Relaxed structures from a DFT study of Al(N(CH3)2)3Cl adsorbed on Al/Sc-terminated Al3Sc(111)

They can include metastable forms and reference structures, such as a clean host or a free molecule. Learned potentials proposed many of the starting structures, and made any amorphous part.

A slab (Al85C6ClH18N3Sc28), relaxed in rev-vdW-DF2 with the first 56 atoms held:
141
Lattice="15.3199 0 0 -7.66 13.2674 0 0 0 27.5" pbc="T T F"
Sc 0 0 6
Al 7.66 0 6
Al 2.736 0.948 6
Al 10.396 0.948 6
Sc 5.471 1.895 6
Al 13.131 1.895 6
Al 0.547 2.843 6
Al 8.207 2.843 6
Al 3.283 3.791 6
Sc 10.943 3.791 6
Al -1.641 4.738 6
Al 6.019 4.738 6
Sc 1.094 5.686 6
Al 8.754 5.686 6
Al -3.83 6.634 6
Al 3.83 6.634 6
Al -1.094 7.581 6
Sc 6.566 7.581 6
Al 1.641 8.529 6
Al 9.301 8.529 6
Sc -3.283 9.477 6
Al 4.377 9.477 6
Al -0.547 10.424 6
Al 7.113 10.424 6
Al -5.471 11.372 6
Sc 2.189 11.372 6
Al -2.736 12.32 6
Al 4.924 12.32 6
Al 6.019 0.316 8.364
Al 13.678 0.316 8.364
Al 1.094 1.264 8.364
Sc 8.754 1.264 8.364
Al 3.83 2.211 8.364
Al 11.49 2.211 8.364
Sc -1.094 3.159 8.364
Al 6.566 3.159 8.364
Al 1.641 4.107 8.364
Al 9.301 4.107 8.364
Sc 4.377 5.054 8.364
Al 12.037 5.054 8.364
Al -0.547 6.002 8.364
Al 7.113 6.002 8.364
Al 2.189 6.95 8.364
Sc 9.848 6.95 8.364
Al -2.736 7.897 8.364
Al 4.924 7.897 8.364
Sc 0 8.845 8.364
Al 7.66 8.845 8.364
Al -4.924 9.793 8.364
Al 2.736 9.793 8.364
Al -2.189 10.74 8.364
Sc 5.471 10.74 8.364
Al 0.547 11.688 8.364
Al 8.207 11.688 8.364
Sc -4.377 12.636 8.364
Al 3.283 12.636 8.364
Sc 12.042 0.639 10.727
Sc 2.197 2.526 10.727
Sc 7.665 4.424 10.728
Al 0.546 7.288 10.749
Sc 3.275 8.216 10.721
Al 1.086 10.091 10.749
Sc 8.741 10.112 10.703
Al 4.362 0.602 10.768
Al -0.551 1.613 10.776
Al 7.149 1.577 10.764
Al 9.83 2.506 10.779
Al 4.92 3.501 10.772
Al 12.622 3.475 10.767
Al -0.008 4.402 10.759
Al 2.782 5.358 10.761
Al 10.393 5.406 10.765
Sc -2.161 6.336 10.791
Al 5.454 6.295 10.775
Al 8.241 7.261 10.778
Al -4.379 8.218 10.806
Al -1.64 9.163 10.827
Al 5.999 9.191 10.773
Al -3.831 11.056 10.805
Al 3.873 11.055 10.758
Sc -1.072 11.982 10.797
Al 6.538 11.988 10.774
Al -5.982 12.947 10.777
Al 1.643 12.98 10.754
Sc 1.11 5.675 13.021
Sc 2.206 11.385 13.017
Sc 15.305 0.008 13.061
Sc 5.477 1.904 13.057
Sc 10.948 3.795 13.055
Al 11.402 6.642 13.145
Sc 6.547 7.581 13.063
Al 1.569 8.545 13.104
Al -2.813 12.357 13.144
Al 7.746 0.071 13.185
Al -1.587 4.659 13.187
Al 3.829 6.616 13.239
Al 9.231 8.502 13.164
Al 4.378 9.495 13.241
Al -5.525 11.432 13.165
Al 2.732 0.939 13.274
Al 10.404 0.961 13.261
Al 13.144 1.918 13.267
Al 0.551 2.842 13.26
Al 8.222 2.837 13.265
Al 3.303 3.812 13.266
Al 5.996 4.744 13.258
Al 8.753 5.7 13.273
Sc -3.36 9.497 13.348
Al 7.073 10.434 13.257
Al 4.925 12.302 13.261
Al -1.1 7.554 13.626
Al -0.537 10.453 13.621
N -1.065 7.385 15.717
N -3.476 9.536 15.722
N -0.426 10.595 15.712
H -2.942 6.348 15.775
H -4.308 7.553 15.832
H 1.065 7.662 15.793
H 1.411 9.482 15.798
H -3.442 11.686 15.829
H -1.726 12.301 15.766
H 0.515 5.979 15.949
H 1.591 11.246 15.921
H -1.521 5.336 16.056
H 9.86 8.862 16.09
H -5.025 10.953 16.075
H -0.02 12.652 16.062
C 0.287 7.027 16.228
Al -1.66 9.172 16.236
C 0.958 10.385 16.218
C -1.961 6.327 16.261
C -4.424 8.537 16.294
C -3.948 10.832 16.288
C -0.825 11.922 16.258
H 0.326 7.101 17.329
H 0.97 10.321 17.32
H -0.992 11.867 17.348
H -2.086 6.438 17.352
H -4.302 8.446 17.39
H -3.808 10.869 17.385
Cl -1.576 9.159 18.405

A slab (Al85C6ClH18N3Sc28), relaxed in rev-vdW-DF2 with the first 56 atoms held:
141
Lattice="15.3199 0 0 -7.66 13.2674 0 0 0 27.5" pbc="T T F"
Sc 0 0 6
Al 7.66 0 6
Al 2.736 0.948 6
Al 10.396 0.948 6
Sc 5.471 1.895 6
Al 13.131 1.895 6
Al 0.547 2.843 6
Al 8.207 2.843 6
Al 3.283 3.791 6
Sc 10.943 3.791 6
Al -1.641 4.738 6
Al 6.019 4.738 6
Sc 1.094 5.686 6
Al 8.754 5.686 6
Al -3.83 6.634 6
Al 3.83 6.634 6
Al -1.094 7.581 6
Sc 6.566 7.581 6
Al 1.641 8.529 6
Al 9.301 8.529 6
Sc -3.283 9.477 6
Al 4.377 9.477 6
Al -0.547 10.424 6
Al 7.113 10.424 6
Al -5.471 11.372 6
Sc 2.189 11.372 6
Al -2.736 12.32 6
Al 4.924 12.32 6
Al 6.019 0.316 8.364
Al 13.678 0.316 8.364
Al 1.094 1.264 8.364
Sc 8.754 1.264 8.364
Al 3.83 2.211 8.364
Al 11.49 2.211 8.364
Sc -1.094 3.159 8.364
Al 6.566 3.159 8.364
Al 1.641 4.107 8.364
Al 9.301 4.107 8.364
Sc 4.377 5.054 8.364
Al 12.037 5.054 8.364
Al -0.547 6.002 8.364
Al 7.113 6.002 8.364
Al 2.189 6.95 8.364
Sc 9.848 6.95 8.364
Al -2.736 7.897 8.364
Al 4.924 7.897 8.364
Sc 0 8.845 8.364
Al 7.66 8.845 8.364
Al -4.924 9.793 8.364
Al 2.736 9.793 8.364
Al -2.189 10.74 8.364
Sc 5.471 10.74 8.364
Al 0.547 11.688 8.364
Al 8.207 11.688 8.364
Sc -4.377 12.636 8.364
Al 3.283 12.636 8.364
Al 4.381 0.61 10.745
Sc 12.035 0.634 10.716
Al 7.135 1.561 10.75
Sc 2.194 2.527 10.715
Al 4.912 3.514 10.749
Sc 7.656 4.417 10.735
Sc -2.186 6.323 10.715
Sc 3.281 8.225 10.736
Al -1.621 9.178 10.741
Al 1.07 10.105 10.747
Sc 8.765 10.107 10.736
Al -3.819 11.081 10.743
Al 1.621 12.963 10.745
Al -0.556 1.61 10.774
Al 9.821 2.5 10.777
Al 12.62 3.471 10.777
Al -0.02 4.4 10.777
Al 2.767 5.372 10.774
Al 10.384 5.394 10.773
Al 5.45 6.3 10.783
Al 0.537 7.307 10.774
Al 8.241 7.257 10.784
Al -4.404 8.182 10.753
Al 6.015 9.191 10.78
Al 3.876 11.052 10.753
Al 6.555 11.983 10.774
Al -5.972 12.943 10.779
Sc -1.093 12.006 11.443
Sc 5.478 1.898 13.021
Sc -3.282 9.483 13.019
Sc 2.189 11.375 13.021
Sc 0.005 0.001 13.056
Al 2.726 0.967 13.144
Sc 10.943 3.794 13.057
Sc 1.098 5.693 13.055
Al -1.101 7.569 13.144
Sc 6.569 7.585 13.074
Al 10.421 0.954 13.15
Al 8.185 2.859 13.236
Al 3.302 3.828 13.217
Al 11.457 6.637 13.218
Al 1.666 8.55 13.23
Al -5.468 11.35 13.234
Al 4.944 12.294 13.216
Al 13.144 1.917 13.26
Al 0.533 2.85 13.257
Al -1.634 4.726 13.256
Al 5.982 4.747 13.258
Al 8.766 5.694 13.272
Al 3.83 6.627 13.271
Al 9.32 8.492 13.257
Al 4.407 9.516 13.26
Al 7.109 10.435 13.271
Al 7.812 0.138 13.747
Al -0.504 10.234 13.747
Al -2.921 12.386 13.746
H 5.851 1.421 15.401
H -3.056 10.047 15.399
H 1.587 11.288 15.402
H 4.078 1.498 15.712
H -2.237 8.473 15.71
H 2.541 12.784 15.714
N -0.952 10.179 15.809
N -2.746 12.8 15.809
N 0.421 13.044 15.811
C 5.019 1.004 16.007
C -2.279 9.535 16.005
C 1.642 12.216 16.009
H 9.25 1.507 16.205
H -0.038 8.301 16.201
H -4.83 12.946 16.201
Al -1.092 12.008 16.409
H 7.512 1.748 16.46
H 1.04 9.686 16.459
H -4.169 11.321 16.457
C 8.329 1.03 16.582
C 0.009 9.336 16.58
C -3.957 12.388 16.579
H 5.227 1.256 17.063
H -2.603 9.589 17.061
H 1.757 11.909 17.065
H 8.455 0.807 17.655
H -0.247 9.338 17.652
H -3.828 12.607 17.651
Cl -1.094 12.006 18.561

A slab (Al85C6ClH18N3Sc28), relaxed in rev-vdW-DF2 with the first 56 atoms held:
141
Lattice="15.3199 0 0 -7.66 13.2674 0 0 0 27.5" pbc="T T F"
Sc 0 0 6
Al 7.66 0 6
Al 2.736 0.948 6
Al 10.396 0.948 6
Sc 5.471 1.895 6
Al 13.131 1.895 6
Al 0.547 2.843 6
Al 8.207 2.843 6
Al 3.283 3.791 6
Sc 10.943 3.791 6
Al -1.641 4.738 6
Al 6.019 4.738 6
Sc 1.094 5.686 6
Al 8.754 5.686 6
Al -3.83 6.634 6
Al 3.83 6.634 6
Al -1.094 7.581 6
Sc 6.566 7.581 6
Al 1.641 8.529 6
Al 9.301 8.529 6
Sc -3.283 9.477 6
Al 4.377 9.477 6
Al -0.547 10.424 6
Al 7.113 10.424 6
Al -5.471 11.372 6
Sc 2.189 11.372 6
Al -2.736 12.32 6
Al 4.924 12.32 6
Al 6.019 0.316 8.364
Al 13.678 0.316 8.364
Al 1.094 1.264 8.364
Sc 8.754 1.264 8.364
Al 3.83 2.211 8.364
Al 11.49 2.211 8.364
Sc -1.094 3.159 8.364
Al 6.566 3.159 8.364
Al 1.641 4.107 8.364
Al 9.301 4.107 8.364
Sc 4.377 5.054 8.364
Al 12.037 5.054 8.364
Al -0.547 6.002 8.364
Al 7.113 6.002 8.364
Al 2.189 6.95 8.364
Sc 9.848 6.95 8.364
Al -2.736 7.897 8.364
Al 4.924 7.897 8.364
Sc 0 8.845 8.364
Al 7.66 8.845 8.364
Al -4.924 9.793 8.364
Al 2.736 9.793 8.364
Al -2.189 10.74 8.364
Sc 5.471 10.74 8.364
Al 0.547 11.688 8.364
Al 8.207 11.688 8.364
Sc -4.377 12.636 8.364
Al 3.283 12.636 8.364
Sc 2.185 2.53 10.729
Sc 7.666 4.419 10.72
Sc -2.187 6.327 10.725
Sc 3.288 8.208 10.717
Sc 8.759 10.113 10.729
Al 4.359 0.619 10.759
Sc 12.007 0.642 10.81
Al -0.561 1.609 10.765
Al 7.138 1.583 10.751
Al 9.831 2.52 10.751
Al 4.91 3.51 10.76
Al 12.611 3.479 10.76
Al -0.024 4.403 10.782
Al 2.769 5.361 10.777
Al 10.39 5.412 10.758
Al 5.455 6.289 10.778
Al 0.54 7.296 10.778
Al 8.242 7.264 10.775
Al -4.393 8.196 10.774
Al -1.602 9.162 10.77
Al 6.012 9.191 10.78
Al 1.089 10.094 10.78
Al 3.85 11.05 10.779
Al -3.835 11.088 10.764
Sc -1.075 12.031 10.807
Al 6.543 11.984 10.768
Al -5.982 12.949 10.78
Al 1.64 12.959 10.783
Sc 5.46 1.903 13.026
Sc 10.951 3.81 13.024
Sc 0.001 0.003 13.056
Al 8.231 2.776 13.106
Sc 1.102 5.675 13.064
Sc 6.581 7.569 13.065
Sc -3.285 9.476 13.055
Al 13.181 1.987 13.186
Al 6.012 4.734 13.241
Al 8.773 5.699 13.235
Al 1.624 8.48 13.201
Al 4.431 9.447 13.209
Al -0.522 10.335 13.17
Sc 2.209 11.326 13.165
Al 4.966 12.228 13.164
Al -2.822 12.358 13.186
Al 2.728 0.945 13.259
Al 0.532 2.848 13.266
Al 3.304 3.806 13.266
Al -1.636 4.743 13.26
Al 3.847 6.599 13.262
Al 11.472 6.641 13.265
Al -1.079 7.588 13.274
Al 9.315 8.508 13.256
Al 7.112 10.419 13.276
Al -5.465 11.394 13.266
Al 10.405 0.947 13.608
Al -0.001 13.264 13.613
N 7.452 0.045 15.703
N 10.545 1.119 15.698
H 5.693 1.257 15.714
H 11.174 3.161 15.695
H 7.229 2.177 15.812
H 9.398 2.93 15.806
Cl 2.265 11.181 15.834
H 12.66 1.354 15.881
H -0.521 11.204 15.924
H -2.013 12.186 15.889
H 4.438 12.927 15.92
C 6.719 1.26 16.141
C 10.369 2.529 16.13
C 11.861 0.682 16.244
C -0.969 12.153 16.25
Al 1.569 13.187 16.467
H 6.604 1.279 17.239
H 10.454 2.621 17.227
H 11.849 0.714 17.349
H -0.977 12.185 17.355
N 9.203 -0.001 18.272
H 8.521 2.007 18.379
H 2.21 11.284 18.59
C 8.808 1.17 19.033
C 1.911 12.176 19.157
H 7.942 0.959 19.696
H 9.627 1.533 19.69
H 1.07 11.886 19.82
H 2.759 12.454 19.818

A slab (Al85C6ClH18N3Sc28), relaxed in rev-vdW-DF2 with the first 56 atoms held:
141
Lattice="15.3199 0 0 -7.66 13.2674 0 0 0 27.5" pbc="T T F"
Sc 0 0 6
Al 7.66 0 6
Al 2.736 0.948 6
Al 10.396 0.948 6
Sc 5.471 1.895 6
Al 13.131 1.895 6
Al 0.547 2.843 6
Al 8.207 2.843 6
Al 3.283 3.791 6
Sc 10.943 3.791 6
Al -1.641 4.738 6
Al 6.019 4.738 6
Sc 1.094 5.686 6
Al 8.754 5.686 6
Al -3.83 6.634 6
Al 3.83 6.634 6
Al -1.094 7.581 6
Sc 6.566 7.581 6
Al 1.641 8.529 6
Al 9.301 8.529 6
Sc -3.283 9.477 6
Al 4.377 9.477 6
Al -0.547 10.424 6
Al 7.113 10.424 6
Al -5.471 11.372 6
Sc 2.189 11.372 6
Al -2.736 12.32 6
Al 4.924 12.32 6
Al 6.019 0.316 8.364
Al 13.678 0.316 8.364
Al 1.094 1.264 8.364
Sc 8.754 1.264 8.364
Al 3.83 2.211 8.364
Al 11.49 2.211 8.364
Sc -1.094 3.159 8.364
Al 6.566 3.159 8.364
Al 1.641 4.107 8.364
Al 9.301 4.107 8.364
Sc 4.377 5.054 8.364
Al 12.037 5.054 8.364
Al -0.547 6.002 8.364
Al 7.113 6.002 8.364
Al 2.189 6.95 8.364
Sc 9.848 6.95 8.364
Al -2.736 7.897 8.364
Al 4.924 7.897 8.364
Sc 0 8.845 8.364
Al 7.66 8.845 8.364
Al -4.924 9.793 8.364
Al 2.736 9.793 8.364
Al -2.189 10.74 8.364
Sc 5.471 10.74 8.364
Al 0.547 11.688 8.364
Al 8.207 11.688 8.364
Sc -4.377 12.636 8.364
Al 3.283 12.636 8.364
Sc 12.037 0.63 10.715
Sc 2.189 2.527 10.725
Sc 7.662 4.425 10.721
Sc -2.184 6.322 10.726
Sc 3.282 8.224 10.723
Al -1.614 9.168 10.749
Sc 8.761 10.103 10.719
Al 4.383 0.651 10.803
Al -0.559 1.607 10.777
Al 7.103 1.593 10.805
Al 9.83 2.501 10.769
Al 4.918 3.501 10.782
Al 12.617 3.469 10.774
Al -0.025 4.4 10.778
Al 2.768 5.376 10.768
Al 10.393 5.397 10.773
Al 5.448 6.305 10.77
Al 0.536 7.306 10.782
Al 8.244 7.26 10.777
Al -4.398 8.177 10.758
Al 6.013 9.188 10.774
Al 1.075 10.102 10.75
Al 3.877 11.046 10.761
Al -3.839 11.082 10.752
Al 6.554 11.982 10.773
Al -5.98 12.941 10.769
Al 1.635 12.983 10.756
Sc -1.105 12.04 10.924
Sc -3.277 9.447 13.019
Sc 2.205 11.352 13.024
Al 2.728 0.896 13.125
Al 8.245 2.82 13.128
Sc 10.954 3.787 13.056
Al 3.278 3.888 13.149
Sc 1.089 5.688 13.061
Sc 6.572 7.595 13.064
Sc 7.662 13.26 13.056
Al 10.417 0.918 13.175
Al 5.977 4.819 13.15
Al 9.321 8.492 13.246
Al -0.504 10.302 13.152
Al -5.459 11.339 13.18
Al 4.94 12.287 13.243
Sc 5.455 1.949 13.323
Al 13.143 1.904 13.26
Al 0.533 2.838 13.265
Al -1.633 4.709 13.257
Al 8.771 5.692 13.267
Al 3.827 6.646 13.269
Al 11.476 6.63 13.261
Al -1.084 7.572 13.261
Al 1.641 8.518 13.263
Al 4.397 9.499 13.263
Al 7.108 10.431 13.256
Al 7.768 0.081 13.655
Al -2.85 12.308 13.658
N 5.398 2.066 15.701
H 0.253 11.094 15.749
N -2.838 12.16 15.749
N 0.2 13.245 15.747
H 3.273 1.735 15.761
H 7.231 3.19 15.777
H -1.478 10.494 15.762
H 8.596 1.99 15.904
H -4.705 13.214 15.908
H 3.776 3.405 16.027
H 5.765 4.134 16.045
H -3.192 10.073 15.952
H 1.825 11.893 15.966
H 9.821 0.732 16.082
H -4.816 11.463 16.1
C 4.038 2.354 16.242
C -2.416 10.815 16.224
C 0.748 11.947 16.224
Al 6.02 0.335 16.268
C 8.779 0.998 16.328
C 6.245 3.162 16.254
C -4.196 12.345 16.336
H 3.994 2.207 17.338
H 6.37 3.07 17.349
H -2.306 10.8 17.323
H 0.66 11.856 17.321
H 8.669 1.037 17.425
H -4.133 12.454 17.431
Cl 6.034 0.297 18.436
